Relaxed surfaces of IrIn8Ga23O48 (P1)

Miller indices refer to the conventional cell with roughly a = 10.1 Å, b = 9.7 Å, c = 10.9 Å, alpha = 99.5°, beta = 74.2°, gamma = 68.5°. A slab's termination, or an adsorbate's site, needn't be the most stable one. Unless it was free, the lattice is the bulk crystal's, which may come from another functional.

A (11-1) slab (46 Ga, 16 In, 2 Ir and 96 O atoms), relaxed in r2SCAN with the first 64 atoms held:
160
Lattice="11.1371 0 0 -0.9088 13.3365 0 0 0 24.8921" pbc="T T F"
Ga 5.707 8.787 10.44
Ga -0.082 12.117 10.443
Ga 3.467 0.388 10.543
Ga 6.147 2.048 10.459
Ga 8.753 3.742 10.518
Ga 0.336 5.418 10.511
Ga 8.306 10.41 10.475
Ga 2.997 7.072 10.605
Ga 8.976 0.461 11.258
O 7.048 0.701 11.332
In 0.499 2.175 11.315
O 9.526 2.298 11.33
Ga 3.192 3.776 11.298
In 5.872 5.513 11.3
Ga 8.533 7.134 11.29
O 6.634 7.484 11.341
In 0.06 8.859 11.272
O 9.089 8.988 11.336
Ga 2.744 10.457 11.294
O 0.853 10.815 11.336
Ir 5.433 12.099 11.301
O 3.389 12.282 11.322
O 11.034 0.056 11.433
O 5.241 3.375 11.431
O 1.285 4.124 11.389
O 3.773 5.614 11.388
O 10.55 6.738 11.448
O 4.782 10.11 11.411
O 7.509 11.828 11.418
O 2.684 1.774 11.544
O 8.029 5.121 11.544
O 2.231 8.465 11.568
O 9.119 0.351 13.324
O 3.252 3.596 13.375
O 8.608 6.905 13.365
O 2.795 10.252 13.371
O 5.47 11.978 13.367
O 4.646 1.262 13.536
O 0.721 1.994 13.496
O 7.532 3.087 13.539
O 10.012 4.54 13.547
O 6.065 5.323 13.475
O 1.736 6.386 13.547
O 4.18 7.878 13.534
O 0.266 8.628 13.465
O 7.015 9.599 13.505
O 9.702 11.211 13.487
O 1.314 13.079 13.533
Ga 2.751 1.604 13.597
In 5.426 3.213 13.608
Ga 8.11 4.923 13.616
In -0.366 6.509 13.614
Ga 2.275 8.244 13.623
In 4.935 9.838 13.611
In 7.637 11.592 13.62
In -0.784 13.207 13.623
Ga 8.315 1.662 14.372
Ga 2.504 4.963 14.414
Ga 7.853 8.253 14.403
Ga 2.071 11.643 14.384
Ga 4.646 13.291 14.416
Ga -0.205 3.274 14.513
Ga 5.129 6.607 14.457
Ga -0.619 9.913 14.479
O 1.05 4.244 7.239
O 3.736 5.912 7.245
O 10.679 6.572 7.223
O 2.305 8.297 7.191
O 6.917 1.027 7.349
O 2.676 1.462 7.263
O 9.34 2.546 7.328
O 5.506 3.224 7.304
O 7.977 4.794 7.294
O 6.502 7.735 7.323
O 8.917 9.273 7.309
O 5.079 9.952 7.339
O 0.673 11.082 7.326
O 7.554 11.511 7.301
O 3.137 12.554 7.34
O -0.737 13.268 7.31
In 4.792 1.213 7.471
In 10.084 4.536 7.478
In 1.646 6.284 7.471
In 4.387 7.933 7.494
In 9.678 11.266 7.471
Ga 7.426 2.918 7.606
Ga 7.004 9.636 7.576
Ga 1.21 12.948 7.599
Ga 10.335 1.241 8.209
Ga 1.9 2.885 8.182
Ga 4.572 4.558 8.207
Ga 7.249 6.26 8.189
Ga 9.842 7.92 8.194
Ga 1.469 9.632 8.174
Ga 6.787 12.926 8.243
Ga 4.096 11.248 8.265
O 0.093 8.776 9.099
O 0.527 2.118 9.164
O 3.23 3.712 9.234
O 5.884 5.463 9.159
O 5.406 12.158 9.227
O 9.071 0.341 9.261
O 8.593 7.015 9.268
O 2.806 10.34 9.277
O 7.402 2.998 9.51
O 6.968 9.681 9.468
O 1.196 13.033 9.504
O 4.757 1.259 9.575
O 10.132 4.551 9.6
O 1.617 6.368 9.59
O 4.335 7.885 9.619
O 9.702 11.214 9.587
O 6.971 0.767 15.273
O 6.489 7.455 15.35
O 0.73 10.811 15.34
O 9.663 2.328 15.422
O 1.15 4.158 15.438
O 3.882 5.663 15.405
O 9.184 9.051 15.414
O 3.431 12.344 15.417
O 2.692 1.681 15.615
O 8.04 5.022 15.645
O 2.236 8.348 15.649
O -0.402 6.597 15.735
O 5.428 3.22 15.759
O 4.975 9.899 15.786
O 7.567 11.69 15.799
O -0.834 13.216 15.79
Ga 1.419 0.813 16.685
Ga 4.018 2.449 16.693
Ga 6.751 4.131 16.69
Ga 9.405 5.761 16.711
Ga 0.953 7.43 16.686
Ga 3.579 9.109 16.725
Ga 6.275 10.777 16.793
Ga 8.947 12.444 16.806
Ga 9.639 2.421 17.317
Ga 3.836 5.752 17.301
Ga 9.189 9.072 17.326
Ga 3.383 12.438 17.318
In 6.953 0.796 17.4
Ir 1.166 4.113 17.42
In 0.712 10.796 17.447
O 0.459 2.174 17.536
O 10.23 4.288 17.5
O 1.905 6.055 17.505
In 6.494 7.445 17.457
O 4.819 0.997 17.554
O 7.716 2.799 17.568
O 3.216 3.896 17.561
O 5.775 5.433 17.607
O 8.627 7.196 17.624
O 4.348 7.639 17.585
O -0.004 8.765 17.583
O 7.257 9.434 17.643
O 2.824 10.553 17.64
O 9.724 10.964 17.636
O 5.309 12.127 17.648
O 1.465 12.813 17.585
O 9.081 0.564 17.675
